Relaxed structures from a DFT study of Al(C2H5)3 adsorbed on Al-terminated RuAl(100) precovered with 14.9 Al per nm²

They can include metastable forms and reference structures, such as a clean host or a free molecule. Learned potentials proposed many of the starting structures, and made any amorphous part.

A slab (Al65C6H15Ru36), relaxed in rev-vdW-DF2 with the first 48 atoms held:
122
Lattice="10.7907 0 0 -4.1503 9.9606 0 0 0 30" pbc="T T F"
Al 0 0 6
Al 4.15 0.83 6
Al 8.3 1.66 6
Al 1.66 2.49 6
Al 5.81 3.32 6
Al -0.83 4.15 6
Al 3.32 4.98 6
Al 7.471 5.81 6
Al 0.83 6.64 6
Al 4.98 7.471 6
Al -1.66 8.3 6
Al 2.49 9.131 6
Ru 2.075 0.415 7.496
Ru 6.225 1.245 7.496
Ru -0.415 2.075 7.496
Ru 3.735 2.905 7.496
Ru 7.886 3.735 7.496
Ru 1.245 4.565 7.496
Ru 5.395 5.395 7.496
Ru -1.245 6.225 7.496
Ru 2.905 7.056 7.496
Ru 7.055 7.886 7.496
Ru 0.415 8.716 7.496
Ru 4.565 9.546 7.496
Al 0 0 8.993
Al 4.15 0.83 8.993
Al 8.3 1.66 8.993
Al 1.66 2.49 8.993
Al 5.81 3.32 8.993
Al -0.83 4.15 8.993
Al 3.32 4.98 8.993
Al 7.471 5.81 8.993
Al 0.83 6.64 8.993
Al 4.98 7.471 8.993
Al -1.66 8.3 8.993
Al 2.49 9.131 8.993
Ru 2.075 0.415 10.489
Ru 6.225 1.245 10.489
Ru -0.415 2.075 10.489
Ru 3.735 2.905 10.489
Ru 7.886 3.735 10.489
Ru 1.245 4.565 10.489
Ru 5.395 5.395 10.489
Ru -1.245 6.225 10.489
Ru 2.905 7.056 10.489
Ru 7.055 7.886 10.489
Ru 0.415 8.716 10.489
Ru 4.565 9.546 10.489
Al 2.515 9.106 11.95
Al 0.009 0.011 12
Al 4.106 0.849 11.961
Al 8.34 1.646 11.956
Al 1.653 2.478 12.008
Al 5.78 3.347 11.955
Al -0.796 4.117 11.96
Al 3.323 4.984 11.992
Al 7.437 5.824 11.951
Al 0.866 6.623 11.954
Al 4.978 7.464 11.994
Al -1.69 8.332 11.958
Ru 6.221 1.247 13.408
Ru 7.892 3.733 13.432
Ru -1.24 6.221 13.407
Ru 0.412 8.721 13.43
Ru 7.051 7.885 13.546
Ru 4.565 9.541 13.535
Ru 2.069 0.418 13.638
Ru -0.411 2.071 13.627
Ru 3.724 2.909 13.559
Ru 1.252 4.557 13.558
Ru 5.396 5.4 13.58
Ru 2.91 7.059 13.578
Al 4.226 0.811 14.785
Al 8.219 1.682 14.765
Al 5.861 3.273 14.757
Al -0.875 4.21 14.785
Al 7.544 5.776 14.757
Al 0.768 6.669 14.758
Al -1.601 8.23 14.763
Al 2.433 9.184 14.759
Al 3.321 4.983 14.877
Al 4.987 7.488 14.928
Al 6.608 9.926 14.897
Al 1.67 2.512 14.962
Al 2.247 0.228 16.608
Al -0.668 2.168 16.634
Al 5.588 5.283 16.574
Al 2.725 7.192 16.582
Al 7.264 7.735 16.639
Al 3.896 2.882 16.666
Al 1.159 4.706 16.671
Al 4.333 9.688 16.667
Al 6.191 1.277 16.79
Al 7.877 3.744 16.759
Al -1.208 6.21 16.788
Al 0.42 8.713 16.764
Al 1.59 2.385 18.022
Al 4.988 7.474 18.01
Al 6.613 9.918 18.127
Al 3.476 5.208 18.253
H 4.507 1.236 19.634
H -0.62 4.645 19.64
H 0.35 6.129 19.722
H 5.515 2.691 19.763
H -2.554 8.15 20.144
H -1.731 9.723 20.1
C -3.92 9.867 20.113
Al 2.433 3.669 20.173
C -0.099 5.328 20.335
C 4.93 1.961 20.352
H 0.186 0.941 20.495
C -2.604 9.189 20.512
H 6.006 9.33 20.538
H 5.646 1.408 20.983
H -0.872 5.801 20.964
C 3.832 2.649 21.166
C 0.961 4.589 21.156
H -2.477 9.154 21.607
H 3.288 1.901 21.773
H 0.481 3.812 21.782
H 4.282 3.351 21.892
H 1.443 5.286 21.866

A slab (Al65C6H15Ru36), relaxed in rev-vdW-DF2 with the first 48 atoms held:
122
Lattice="10.7907 0 0 -4.1503 9.9606 0 0 0 30" pbc="T T F"
Al 0 0 6
Al 4.15 0.83 6
Al 8.3 1.66 6
Al 1.66 2.49 6
Al 5.81 3.32 6
Al -0.83 4.15 6
Al 3.32 4.98 6
Al 7.471 5.81 6
Al 0.83 6.64 6
Al 4.98 7.471 6
Al -1.66 8.3 6
Al 2.49 9.131 6
Ru 2.075 0.415 7.496
Ru 6.225 1.245 7.496
Ru -0.415 2.075 7.496
Ru 3.735 2.905 7.496
Ru 7.886 3.735 7.496
Ru 1.245 4.565 7.496
Ru 5.395 5.395 7.496
Ru -1.245 6.225 7.496
Ru 2.905 7.056 7.496
Ru 7.055 7.886 7.496
Ru 0.415 8.716 7.496
Ru 4.565 9.546 7.496
Al 0 0 8.993
Al 4.15 0.83 8.993
Al 8.3 1.66 8.993
Al 1.66 2.49 8.993
Al 5.81 3.32 8.993
Al -0.83 4.15 8.993
Al 3.32 4.98 8.993
Al 7.471 5.81 8.993
Al 0.83 6.64 8.993
Al 4.98 7.471 8.993
Al -1.66 8.3 8.993
Al 2.49 9.131 8.993
Ru 2.075 0.415 10.489
Ru 6.225 1.245 10.489
Ru -0.415 2.075 10.489
Ru 3.735 2.905 10.489
Ru 7.886 3.735 10.489
Ru 1.245 4.565 10.489
Ru 5.395 5.395 10.489
Ru -1.245 6.225 10.489
Ru 2.905 7.056 10.489
Ru 7.055 7.886 10.489
Ru 0.415 8.716 10.489
Ru 4.565 9.546 10.489
Al 8.324 1.635 11.948
Al 7.443 5.834 11.949
Al -1.69 8.311 11.946
Al 4.121 0.864 11.955
Al 1.667 2.509 12.002
Al 5.77 3.338 11.956
Al -0.783 4.134 11.96
Al 3.311 4.969 12.009
Al 0.864 6.609 11.961
Al 4.981 7.472 11.992
Al 2.522 9.113 11.951
Al 6.634 9.956 11.985
Ru 6.214 1.252 13.428
Ru 7.893 3.733 13.407
Ru -1.235 6.223 13.426
Ru 0.409 8.722 13.411
Ru 2.065 0.416 13.525
Ru -0.409 2.065 13.549
Ru 3.728 2.906 13.636
Ru 5.391 5.395 13.561
Ru 2.909 7.048 13.568
Ru 7.058 7.891 13.565
Ru 4.57 9.546 13.565
Ru 1.254 4.563 13.664
Al 7.538 5.767 14.741
Al 2.422 9.177 14.739
Al 4.184 0.764 14.781
Al 8.245 1.705 14.75
Al 5.897 3.293 14.766
Al -0.913 4.17 14.778
Al 0.767 6.719 14.779
Al -1.597 8.277 14.76
Al 1.642 2.442 14.905
Al 4.985 7.47 14.894
Al -4.141 9.957 14.909
Al 3.353 5.005 14.952
Al 7.249 7.753 16.545
Al 4.372 9.671 16.537
Al 3.965 2.766 16.615
Al 1.035 4.733 16.6
Al 5.665 5.292 16.635
Al 2.713 7.277 16.637
Al 6.233 1.242 16.711
Al -0.632 2.142 16.684
Al -1.252 6.232 16.748
Al 2.247 0.24 16.761
Al 7.915 3.726 16.774
Al 0.402 8.733 16.811
Al 3.372 5.083 17.981
Al 5.019 7.525 18.037
Al 1.695 2.595 18.071
Al 6.558 9.84 18.069
H 6.425 3.096 19.425
H 4.474 1.43 19.524
H -0.747 3.488 19.614
H 0.842 1.63 20.115
C 1.222 2.669 20.086
Al 3.436 3.713 20.21
H 0.409 4.711 20.164
C 4.663 2.153 20.34
C 6.149 2.551 20.346
C 0.081 3.671 20.318
H 6.82 1.676 20.412
H 1.878 2.645 20.986
H 4.488 6.526 21.133
H 6.393 3.213 21.193
H 4.418 1.615 21.276
H -0.327 3.596 21.338
H 2.23 5.466 21.681
C 3.169 4.897 21.786
C 4.341 5.868 22.006
H 5.292 5.336 22.168
H 3.038 4.258 22.681
H 4.184 6.522 22.879

A slab (Al65C6H15Ru36), relaxed in rev-vdW-DF2 with the first 48 atoms held:
122
Lattice="10.7907 0 0 -4.1503 9.9606 0 0 0 30" pbc="T T F"
Al 0 0 6
Al 4.15 0.83 6
Al 8.3 1.66 6
Al 1.66 2.49 6
Al 5.81 3.32 6
Al -0.83 4.15 6
Al 3.32 4.98 6
Al 7.471 5.81 6
Al 0.83 6.64 6
Al 4.98 7.471 6
Al -1.66 8.3 6
Al 2.49 9.131 6
Ru 2.075 0.415 7.496
Ru 6.225 1.245 7.496
Ru -0.415 2.075 7.496
Ru 3.735 2.905 7.496
Ru 7.886 3.735 7.496
Ru 1.245 4.565 7.496
Ru 5.395 5.395 7.496
Ru -1.245 6.225 7.496
Ru 2.905 7.056 7.496
Ru 7.055 7.886 7.496
Ru 0.415 8.716 7.496
Ru 4.565 9.546 7.496
Al 0 0 8.993
Al 4.15 0.83 8.993
Al 8.3 1.66 8.993
Al 1.66 2.49 8.993
Al 5.81 3.32 8.993
Al -0.83 4.15 8.993
Al 3.32 4.98 8.993
Al 7.471 5.81 8.993
Al 0.83 6.64 8.993
Al 4.98 7.471 8.993
Al -1.66 8.3 8.993
Al 2.49 9.131 8.993
Ru 2.075 0.415 10.489
Ru 6.225 1.245 10.489
Ru -0.415 2.075 10.489
Ru 3.735 2.905 10.489
Ru 7.886 3.735 10.489
Ru 1.245 4.565 10.489
Ru 5.395 5.395 10.489
Ru -1.245 6.225 10.489
Ru 2.905 7.056 10.489
Ru 7.055 7.886 10.489
Ru 0.415 8.716 10.489
Ru 4.565 9.546 10.489
Al 7.438 5.823 11.948
Al 0.862 6.624 11.949
Al 2.512 9.107 11.946
Al 0.015 0.013 12.002
Al 4.108 0.85 11.961
Al 8.342 1.646 11.955
Al 1.653 2.477 12.009
Al 5.782 3.343 11.951
Al -0.798 4.12 11.956
Al 3.322 4.981 11.992
Al 4.978 7.463 11.986
Al -1.693 8.338 11.96
Ru 6.233 1.242 13.412
Ru 7.896 3.728 13.427
Ru -1.249 6.231 13.407
Ru 0.409 8.724 13.426
Ru 7.044 7.887 13.549
Ru 4.57 9.537 13.526
Ru -0.411 2.069 13.635
Ru 3.727 2.906 13.568
Ru 1.247 4.561 13.56
Ru 5.394 5.4 13.565
Ru 2.908 7.06 13.565
Ru 2.069 0.422 13.664
Al 5.88 3.276 14.739
Al 0.764 6.686 14.741
Al 4.246 0.801 14.779
Al 8.226 1.667 14.781
Al -0.888 4.22 14.766
Al 7.534 5.776 14.75
Al -1.61 8.232 14.779
Al 2.444 9.18 14.76
Al 3.318 4.985 14.895
Al 4.974 7.478 14.909
Al 6.603 9.925 14.905
Al 1.67 2.531 14.952
Al 5.587 5.266 16.538
Al 2.707 7.184 16.545
Al 2.308 0.285 16.601
Al -0.63 2.232 16.614
Al 4.013 2.814 16.638
Al 1.045 4.774 16.638
Al 7.882 3.741 16.708
Al 7.202 7.711 16.684
Al 0.423 8.712 16.748
Al 6.245 1.24 16.809
Al -1.265 6.248 16.776
Al 4.336 9.637 16.76
Al 1.736 2.575 17.985
Al 3.357 5.038 18.035
Al 0.078 0.068 18.072
Al 4.901 7.349 18.069
H 8.708 2.212 19.473
H -1.317 4.664 19.471
H -2.284 8.145 19.616
H 6.169 8.873 20.127
C -3.815 9.631 20.087
Al 0.418 2.13 20.201
H -1.619 9.692 20.166
C 9.288 2.64 20.312
C -2.444 8.979 20.32
C -1.719 4.163 20.37
H 8.004 4.434 20.436
H 0.06 0.273 20.983
H 2.709 4.104 21.11
H 8.877 2.171 21.227
H -1.215 4.615 21.24
H -2.352 8.575 21.341
H 2.423 1.662 21.771
C 1.571 2.361 21.806
C 2.089 3.8 21.97
H 1.267 4.529 22.043
H 0.976 2.073 22.694
H 2.709 3.921 22.873

A slab (Al65C6H15Ru36), relaxed in rev-vdW-DF2 with the first 48 atoms held:
122
Lattice="10.7907 0 0 -4.1503 9.9606 0 0 0 30" pbc="T T F"
Al 0 0 6
Al 4.15 0.83 6
Al 8.3 1.66 6
Al 1.66 2.49 6
Al 5.81 3.32 6
Al -0.83 4.15 6
Al 3.32 4.98 6
Al 7.471 5.81 6
Al 0.83 6.64 6
Al 4.98 7.471 6
Al -1.66 8.3 6
Al 2.49 9.131 6
Ru 2.075 0.415 7.496
Ru 6.225 1.245 7.496
Ru -0.415 2.075 7.496
Ru 3.735 2.905 7.496
Ru 7.886 3.735 7.496
Ru 1.245 4.565 7.496
Ru 5.395 5.395 7.496
Ru -1.245 6.225 7.496
Ru 2.905 7.056 7.496
Ru 7.055 7.886 7.496
Ru 0.415 8.716 7.496
Ru 4.565 9.546 7.496
Al 0 0 8.993
Al 4.15 0.83 8.993
Al 8.3 1.66 8.993
Al 1.66 2.49 8.993
Al 5.81 3.32 8.993
Al -0.83 4.15 8.993
Al 3.32 4.98 8.993
Al 7.471 5.81 8.993
Al 0.83 6.64 8.993
Al 4.98 7.471 8.993
Al -1.66 8.3 8.993
Al 2.49 9.131 8.993
Ru 2.075 0.415 10.489
Ru 6.225 1.245 10.489
Ru -0.415 2.075 10.489
Ru 3.735 2.905 10.489
Ru 7.886 3.735 10.489
Ru 1.245 4.565 10.489
Ru 5.395 5.395 10.489
Ru -1.245 6.225 10.489
Ru 2.905 7.056 10.489
Ru 7.055 7.886 10.489
Ru 0.415 8.716 10.489
Ru 4.565 9.546 10.489
Al 4.125 0.853 11.948
Al -0.804 4.139 11.944
Al 8.328 1.633 11.952
Al 1.666 2.492 11.986
Al 5.78 3.341 11.954
Al 3.323 4.981 11.996
Al 7.433 5.837 11.963
Al 0.862 6.617 11.95
Al 4.987 7.474 12.008
Al -1.704 8.32 11.958
Al 2.529 9.107 11.955
Al 6.638 9.946 11.996
Ru 6.237 1.235 13.423
Ru 7.89 3.73 13.426
Ru -1.253 6.23 13.418
Ru 0.413 8.715 13.408
Ru -0.41 2.078 13.522
Ru 2.071 0.423 13.559
Ru 3.727 2.902 13.564
Ru 1.242 4.559 13.563
Ru 5.391 5.402 13.588
Ru 2.91 7.053 13.579
Ru 7.046 7.893 13.645
Ru 4.572 9.542 13.602
Al 4.217 0.782 14.748
Al 5.872 3.264 14.74
Al 0.756 6.681 14.749
Al 8.264 1.706 14.777
Al -0.889 4.185 14.757
Al 7.539 5.753 14.779
Al -1.577 8.269 14.773
Al 2.419 9.163 14.772
Al 0.004 0.05 14.889
Al 1.641 2.494 14.912
Al 3.309 4.97 14.903
Al 4.954 7.463 14.955
Al 2.3 0.326 16.625
Al 3.929 2.761 16.551
Al 1.037 4.701 16.573
Al 5.578 5.179 16.625
Al 2.639 7.146 16.631
Al 7.26 7.775 16.612
Al 6.217 1.23 16.728
Al -0.631 2.26 16.738
Al 7.887 3.739 16.748
Al 4.369 9.703 16.661
Al -1.254 6.232 16.782
Al 0.401 8.727 16.804
Al 1.708 2.557 18.035
Al 4.922 7.366 17.987
Al 0.043 0.005 18.127
Al 3.284 4.909 18.055
H 8.013 1.573 19.046
H -2.517 9.529 19.658
C 8.091 1.578 20.148
C -3.526 9.609 20.115
Al 5.099 8.662 20.259
H 9.053 2.056 20.395
H 7.293 2.245 20.516
H 2.833 9.706 20.469
H -3.572 8.605 20.59
C 7.979 0.163 20.721
H 0.785 1.74 20.738
C 0.648 0.744 21.188
H 3.672 6.025 21.183
H 6.151 6.577 21.398
C 5.377 7.308 21.694
H 7.997 0.205 21.828
H -0.286 0.777 21.769
H 1.475 0.585 21.897
C 4.074 6.575 22.05
H 3.289 7.275 22.379
H 5.772 7.829 22.588
H 4.212 5.841 22.86

A slab (Al65C6H15Ru36), relaxed in rev-vdW-DF2 with the first 48 atoms held:
122
Lattice="10.7907 0 0 -4.1503 9.9606 0 0 0 30" pbc="T T F"
Al 0 0 6
Al 4.15 0.83 6
Al 8.3 1.66 6
Al 1.66 2.49 6
Al 5.81 3.32 6
Al -0.83 4.15 6
Al 3.32 4.98 6
Al 7.471 5.81 6
Al 0.83 6.64 6
Al 4.98 7.471 6
Al -1.66 8.3 6
Al 2.49 9.131 6
Ru 2.075 0.415 7.496
Ru 6.225 1.245 7.496
Ru -0.415 2.075 7.496
Ru 3.735 2.905 7.496
Ru 7.886 3.735 7.496
Ru 1.245 4.565 7.496
Ru 5.395 5.395 7.496
Ru -1.245 6.225 7.496
Ru 2.905 7.056 7.496
Ru 7.055 7.886 7.496
Ru 0.415 8.716 7.496
Ru 4.565 9.546 7.496
Al 0 0 8.993
Al 4.15 0.83 8.993
Al 8.3 1.66 8.993
Al 1.66 2.49 8.993
Al 5.81 3.32 8.993
Al -0.83 4.15 8.993
Al 3.32 4.98 8.993
Al 7.471 5.81 8.993
Al 0.83 6.64 8.993
Al 4.98 7.471 8.993
Al -1.66 8.3 8.993
Al 2.49 9.131 8.993
Ru 2.075 0.415 10.489
Ru 6.225 1.245 10.489
Ru -0.415 2.075 10.489
Ru 3.735 2.905 10.489
Ru 7.886 3.735 10.489
Ru 1.245 4.565 10.489
Ru 5.395 5.395 10.489
Ru -1.245 6.225 10.489
Ru 2.905 7.056 10.489
Ru 7.055 7.886 10.489
Ru 0.415 8.716 10.489
Ru 4.565 9.546 10.489
Al 4.126 0.855 11.95
Al 8.33 1.628 11.958
Al 1.662 2.496 11.994
Al 5.774 3.338 11.954
Al -0.797 4.136 11.951
Al 3.318 4.977 11.992
Al 7.437 5.843 11.96
Al 0.86 6.614 11.955
Al 4.987 7.482 12.008
Al -1.699 8.314 11.956
Al 2.534 9.111 11.961
Al 6.631 9.95 12
Ru 6.228 1.24 13.43
Ru 7.881 3.74 13.406
Ru -1.252 6.228 13.432
Ru 0.419 8.714 13.408
Ru 2.075 0.419 13.535
Ru -0.411 2.075 13.546
Ru 3.731 2.902 13.579
Ru 1.244 4.56 13.58
Ru 5.388 5.404 13.558
Ru 2.916 7.051 13.559
Ru 7.051 7.889 13.627
Ru 4.572 9.542 13.638
Al 4.207 0.776 14.759
Al 8.241 1.73 14.763
Al 5.872 3.292 14.758
Al -0.904 4.185 14.757
Al 7.516 5.751 14.785
Al 0.779 6.688 14.757
Al -1.579 8.278 14.765
Al 2.414 9.15 14.785
Al 0.033 0.034 14.897
Al 1.654 2.473 14.928
Al 3.32 4.977 14.877
Al 4.971 7.448 14.962
Al -0.624 2.225 16.639
Al 3.916 2.768 16.581
Al 1.051 4.678 16.573
Al 7.309 7.792 16.636
Al 4.394 9.732 16.609
Al 2.308 0.273 16.667
Al 5.481 5.254 16.671
Al 2.744 7.078 16.666
Al 6.22 1.247 16.763
Al 7.848 3.75 16.788
Al -1.237 6.216 16.759
Al 0.449 8.684 16.789
Al 1.653 2.487 18.009
Al 5.051 7.575 18.024
Al 0.028 0.044 18.127
Al 3.163 4.753 18.25
H 7.244 5.271 19.641
H 2.131 8.723 19.628
H 6.255 3.799 19.739
H 1.123 7.27 19.757
C 10.56 0.098 20.113
H 8.372 0.25 20.097
H 9.2 1.82 20.138
Al 4.201 6.289 20.172
C 6.716 4.601 20.343
C 1.706 7.999 20.346
H 0.636 0.633 20.538
C 9.246 0.782 20.508
H 6.45 9.025 20.497
H 7.485 4.126 20.975
H 0.99 8.553 20.976
C 5.667 5.362 21.159
C 2.803 7.31 21.162
H 9.119 0.819 21.603
H 6.159 6.138 21.775
H 3.347 8.058 21.77
H 5.177 4.678 21.877
H 2.351 6.609 21.887
